Relaxed point defects in MgCd2Se3 (Imm2)

Each is one defect in a periodic cell, named by the atoms that it adds and removes. Nearby atoms may have rearranged, and its site needn't be the most stable one. Unless it was free, the lattice is the bulk crystal's, which may come from another functional.

Cd in place of one Se atom (Cd17Mg8Se23, charge +4), relaxed in r2SCAN+rVV10:
48
Lattice="8.5576 0 -6.0345 -8.5576 0 -6.0345 0 12.8085 0" pbc="T T T"
Se -2.096 4.367 -10.565
Se 2.093 4.344 -10.496
Cd -2.67 2.107 -9.569
Cd 2.621 2.091 -9.405
Mg -2.132 6.442 -9.083
Cd -2.142 10.58 -9.132
Cd 2.197 10.589 -9.104
Mg 2.194 6.448 -9.049
Se 0.02 6.381 -7.722
Se -4.22 6.514 -7.67
Se 4.323 6.478 -7.705
Se -4.216 10.644 -7.563
Se 4.283 10.672 -7.556
Se 0.014 10.791 -7.642
Se -4.322 2.108 -7.504
Se 4.232 2.109 -7.407
Cd 0.069 8.566 -6.248
Cd 4.367 4.436 -6.135
Cd -4.467 4.537 -6.092
Mg -4.386 12.633 -6.108
Mg 4.31 12.712 -6.109
Cd -2.219 2.191 -5.991
Cd -4.275 8.547 -5.987
Cd 4.303 8.521 -6.012
Mg -8.543 12.779 -6.036
Cd 0.139 4.947 -5.64
Mg 0.054 12.106 -5.569
Se 6.423 12.713 -4.673
Se -2.175 0.015 -4.556
Se 6.485 8.449 -4.583
Se -2.032 8.487 -4.623
Se 2.112 8.469 -4.586
Se -6.425 12.732 -4.622
Se 2.238 12.773 -4.606
Se -2.146 4.286 -4.478
Se -6.434 8.453 -4.547
Se 2.313 4.36 -4.45
Cd 1.914 2.119 -3.22
Mg 2.205 6.49 -2.993
Mg -2.097 6.564 -2.98
Cd 2.236 10.584 -3.046
Cd -2.103 10.39 -2.862
Cd -2.097 2.108 -2.703
Se 0.045 6.413 -1.668
Se 0.083 10.767 -1.542
Se 0.108 2.101 -1.388
Cd 0.018 4.37 -0.059
Cd 0.042 8.549 -0.102

Cd in place of one Se atom (Cd17Mg8Se23, charge -2), relaxed in r2SCAN+rVV10:
48
Lattice="8.5576 0 -6.0345 -8.5576 0 -6.0345 0 12.8085 0" pbc="T T T"
Cd 0.021 4.266 -11.963
Se -2.176 8.357 -10.522
Se 2.036 4.012 -10.284
Cd -2.06 1.752 -9.328
Cd 2.107 10.575 -9.209
Mg 2.025 6.252 -9.05
Cd -2.109 10.595 -9.11
Mg -2.161 6.259 -8.981
Cd 1.884 1.313 -8.593
Cd -0.296 2.681 -7.657
Se 4.173 6.507 -7.652
Se 4.256 10.746 -7.669
Se -4.215 2.136 -7.552
Se 4.322 2.116 -7.605
Se -0.042 6.49 -7.563
Se 0.033 10.792 -7.579
Se -4.268 6.361 -7.494
Se -4.216 10.713 -7.519
Mg 0.277 0.251 -6.345
Mg 4.171 0.032 -6.186
Mg -4.159 0.06 -6.114
Cd 4.263 4.319 -6.143
Cd 8.504 8.509 -6.062
Cd 0.002 8.633 -6.079
Cd 4.271 8.618 -6.071
Cd -4.241 8.531 -6.011
Cd -4.417 4.189 -5.873
Cd 0.082 4.353 -5.715
Se 6.33 12.49 -4.914
Se -1.938 0.141 -4.804
Se -6.337 12.651 -4.807
Se 2.171 0.076 -4.595
Se -6.449 8.332 -4.551
Se 6.34 4.274 -4.547
Se -2.107 8.574 -4.455
Se 2.147 8.559 -4.484
Se -2.251 4.487 -4.36
Se 2.314 4.462 -4.325
Cd -2.094 2.188 -3.082
Cd -2.098 10.877 -3.15
Cd 2.172 2.195 -2.955
Cd 2.191 10.77 -3.033
Mg -2.189 6.523 -2.907
Mg 2.198 6.53 -2.907
Se 0.005 6.373 -1.576
Se -0.005 2.099 -1.466
Se 0.006 10.685 -1.545
Mg 0.025 12.775 -0.067

Cd in place of one Se atom (Cd17Mg8Se23, charge +3, atomic moments summing to 0.5 μB), relaxed in r2SCAN+rVV10:
48
Lattice="8.5576 0 -6.0345 -8.5576 0 -6.0345 0 12.8085 0" pbc="T T T"
Se -2.093 8.465 -10.583
Se 2.124 8.46 -10.566
Se -2.124 4.371 -10.548
Se 2.064 4.358 -10.503
Cd -2.493 2.128 -9.381
Cd 2.591 2.114 -9.392
Mg -2.146 6.444 -9.058
Cd -2.152 10.608 -9.096
Cd 2.2 10.601 -9.076
Mg 2.178 6.445 -9.031
Se 0.007 6.39 -7.688
Se 4.321 6.447 -7.689
Se -4.266 6.467 -7.67
Se 0.017 10.726 -7.601
Se -4.243 10.675 -7.535
Se 4.311 10.712 -7.549
Se -4.312 2.1 -7.436
Se 4.236 2.098 -7.419
Cd -1.724 2.2 -6.363
Cd 4.319 4.397 -6.098
Cd -4.439 4.457 -6.077
Cd 0.053 8.531 -6.136
Cd 4.321 8.529 -6.051
Mg -4.363 12.686 -6.065
Mg 4.304 12.74 -6.058
Cd -4.286 8.526 -6.018
Cd 0.054 4.685 -5.788
Mg 0.059 12.302 -5.705
Se -2.173 0.07 -4.615
Se -2.083 8.487 -4.582
Se 2.155 8.482 -4.562
Se -6.442 12.742 -4.608
Se 2.217 12.796 -4.585
Se 6.429 12.75 -4.625
Se -2.225 4.248 -4.49
Se 2.227 4.326 -4.473
Cd 2.043 2.12 -3.091
Mg -2.108 6.48 -3.026
Mg 2.162 6.458 -3.022
Cd -2.105 10.539 -2.973
Cd 2.199 10.612 -3.032
Cd -2.129 2.112 -2.813
Se 0.018 6.416 -1.656
Se 0.045 10.758 -1.523
Se 0.053 2.094 -1.42
Cd -0.019 4.346 -0.064
Cd 0.019 8.542 -0.077
Mg -0.001 12.792 -0.002

One interstitial Cd atom (Cd33Mg16Se48, charge +2), relaxed in r2SCAN+rVV10:
97
Lattice="8.5576 0 -12.069 8.5576 0 12.069 8.5576 -12.8085 0" pbc="T T T"
Se 14.966 -8.538 -10.567
Se 10.658 -4.33 -10.557
Cd 14.987 -10.721 -9.079
Cd 12.831 -4.213 -9.054
Cd 10.528 -1.968 -9.08
Se 12.832 -6.44 -7.607
Se 17.116 -10.751 -7.531
Se 12.835 -10.743 -7.546
Se 8.499 -2.095 -7.486
Se 12.831 -2.086 -7.502
Cd 17.136 -8.566 -6.061
Cd 8.539 -4.32 -6.063
Mg 17.098 -12.803 -6.025
Cd 12.835 -8.715 -5.905
Cd 12.834 -4.313 -5.806
Se 14.963 -12.799 -4.635
Se 10.684 -0.023 -4.634
Se 10.661 -8.483 -4.492
Se 15.009 -8.483 -4.492
Se 19.262 -8.51 -4.516
Se 6.409 -4.339 -4.513
Se 10.632 -4.325 -4.448
Se 15.036 -4.325 -4.449
Cd 19.256 -10.703 -3.052
Cd 6.416 -2.124 -3.087
Cd 10.69 -10.701 -3.032
Cd 14.98 -10.701 -3.032
Mg 10.687 -6.425 -2.986
Mg 14.979 -6.425 -2.988
Cd 10.692 -2.098 -3.004
Cd 14.975 -2.098 -3.005
Se 8.529 -6.438 -1.606
Se 12.834 -6.41 -1.608
Se 17.137 -6.439 -1.607
Se 21.391 -10.768 -1.508
Se 8.546 -10.738 -1.507
Se 12.835 -10.723 -1.5
Se 17.122 -10.739 -1.505
Se 4.276 -2.061 -1.524
Se 8.523 -2.064 -1.491
Se 12.834 -2.103 -1.473
Se 17.144 -2.064 -1.492
Cd 4.278 -4.302 -0.214
Cd 21.392 -8.579 -0.051
Cd 8.715 -4.286 -0.134
Cd 16.949 -4.286 -0.137
Mg 12.833 -12.802 -0.035
Mg 17.126 -12.794 -0.009
Cd 8.563 -8.564 -0.023
Cd 17.105 -8.564 -0.022
Cd 12.835 -8.535 -0.027
Cd 12.833 -4.304 -0.014
Mg 12.833 -0.013 -0.003
Se 10.698 -12.761 1.372
Se 14.967 -12.762 1.374
Se 10.694 -0.014 1.397
Se 14.972 -0.015 1.397
Se 10.697 -8.485 1.515
Se 14.972 -8.485 1.516
Se 19.26 -8.539 1.502
Se 6.45 -4.328 1.516
Se 10.7 -4.333 1.556
Se 14.966 -4.333 1.556
Cd 10.691 -10.657 2.997
Cd 14.978 -10.657 2.998
Cd 19.239 -10.721 2.992
Mg 6.506 -6.529 3.008
Mg 19.158 -6.529 3.007
Mg 10.705 -6.431 3.014
Mg 14.96 -6.431 3.014
Cd 10.725 -2.111 2.987
Cd 14.942 -2.112 2.988
Cd 6.576 -1.965 2.998
Se 8.58 -6.435 4.436
Se 12.833 -6.425 4.416
Se 17.085 -6.436 4.437
Se 17.11 -10.75 4.539
Se 12.834 -10.745 4.53
Se 8.611 -2.093 4.583
Se 12.833 -2.097 4.558
Mg 17.126 -12.802 6.046
Cd 17.092 -8.566 6.01
Cd 12.835 -8.541 5.997
Cd 8.572 -4.318 6.004
Cd 12.834 -4.311 5.994
Mg 12.833 -0.012 6.022
Mg 12.832 -12.732 6.095
Se 19.261 -12.799 7.434
Se 6.423 -0.023 7.434
Se 14.965 -8.509 7.554
Se 10.701 -4.339 7.555
Cd 14.969 -10.703 9.017
Mg 10.691 -6.425 9.015
Mg 14.974 -6.425 9.015
Cd 10.695 -2.125 8.982
Se 12.833 -6.467 10.426
Mg 17.097 -12.793 12.058

One Cd vacancy (Cd31Mg16Se48, charge -2), relaxed in r2SCAN+rVV10:
95
Lattice="8.5576 0 -12.069 8.5576 0 12.069 8.5576 -12.8085 0" pbc="T T T"
Mg 17.115 -12.798 -12.052
Se 14.978 -8.494 -10.519
Se 10.7 -4.319 -10.517
Cd 10.694 -2.096 -9.065
Cd 15.111 -10.685 -8.963
Mg 10.72 -6.407 -9.027
Se 12.854 -6.417 -7.633
Se 12.86 -10.7 -7.502
Se 12.841 -2.077 -7.508
Se 8.558 -2.05 -7.5
Se 17.118 -10.519 -7.357
Mg 17.112 -12.682 -6.089
Mg 12.856 -12.785 -6.032
Mg 21.373 -12.783 -6.033
Cd 8.56 -4.26 -6.042
Cd 12.869 -4.304 -6.049
Cd 13.009 -8.511 -5.943
Se 14.984 -12.768 -4.609
Se 19.244 -12.773 -4.611
Se 15.229 -8.454 -4.632
Se 19.01 -8.464 -4.636
Se 10.731 -8.48 -4.516
Se 6.412 -4.31 -4.491
Se 10.71 -4.311 -4.492
Se 15.004 -4.325 -4.495
Cd 14.991 -10.52 -3.11
Cd 19.238 -10.531 -3.109
Mg 15.001 -6.491 -3.087
Mg 19.25 -6.506 -3.086
Cd 10.715 -10.675 -3.032
Mg 6.418 -6.407 -3.016
Mg 10.715 -6.407 -3.018
Cd 6.42 -2.077 -3.046
Cd 10.698 -2.079 -3.044
Cd 14.98 -2.135 -3.036
Se 8.567 -6.398 -1.608
Se 12.865 -6.402 -1.62
Se 17.123 -6.401 -1.604
Se 8.559 -10.721 -1.487
Se 12.867 -10.72 -1.494
Se 17.114 -10.732 -1.488
Se 21.365 -10.722 -1.493
Se 4.28 -2.074 -1.471
Se 8.559 -2.078 -1.471
Se 12.837 -2.074 -1.47
Se 17.118 -2.074 -1.465
Mg 12.834 -12.788 0.003
Mg 17.115 -12.785 -0.004
Mg 21.397 -12.788 0.005
Cd 8.564 -8.518 0.01
Cd 12.827 -8.519 -0.013
Cd 17.118 -8.534 -0.033
Cd 21.415 -8.525 -0.006
Cd 4.283 -4.293 -0.017
Cd 8.562 -4.28 0
Cd 12.839 -4.293 -0.016
Cd 17.121 -4.3 -0.015
Se 10.701 -12.782 1.42
Se 14.978 -12.803 1.417
Se 19.253 -12.804 1.419
Se 23.53 -12.783 1.422
Se 10.708 -8.493 1.548
Se 14.984 -8.477 1.539
Se 19.253 -8.48 1.541
Se 6.416 -4.336 1.546
Se 10.707 -4.339 1.546
Se 14.981 -4.319 1.55
Cd 14.948 -10.679 3.023
Cd 19.288 -10.681 3.027
Mg 14.955 -6.406 3.041
Cd 6.431 -2.124 3.002
Cd 10.689 -2.127 3.002
Cd 14.981 -2.099 3.003
Cd 10.565 -10.684 3.103
Mg 6.517 -6.418 3.091
Mg 10.599 -6.422 3.09
Se 12.821 -6.419 4.433
Se 17.117 -6.392 4.436
Se 8.558 -6.59 4.53
Se 12.817 -10.701 4.562
Se 17.117 -10.728 4.555
Se 8.56 -2.098 4.572
Se 12.836 -2.079 4.561
Cd 8.561 -4.429 5.918
Cd 17.121 -8.521 6.034
Cd 12.809 -4.307 6.019
Mg 8.558 -0.009 6.04
Cd 12.674 -8.514 6.121
Se 14.97 -12.805 7.453
Se 10.702 -0.002 7.453
Se 14.952 -8.477 7.55
Se 10.676 -4.337 7.573
Cd 14.96 -10.669 9.038
Cd 10.696 -2.147 9.03
Se 12.825 -6.407 10.454
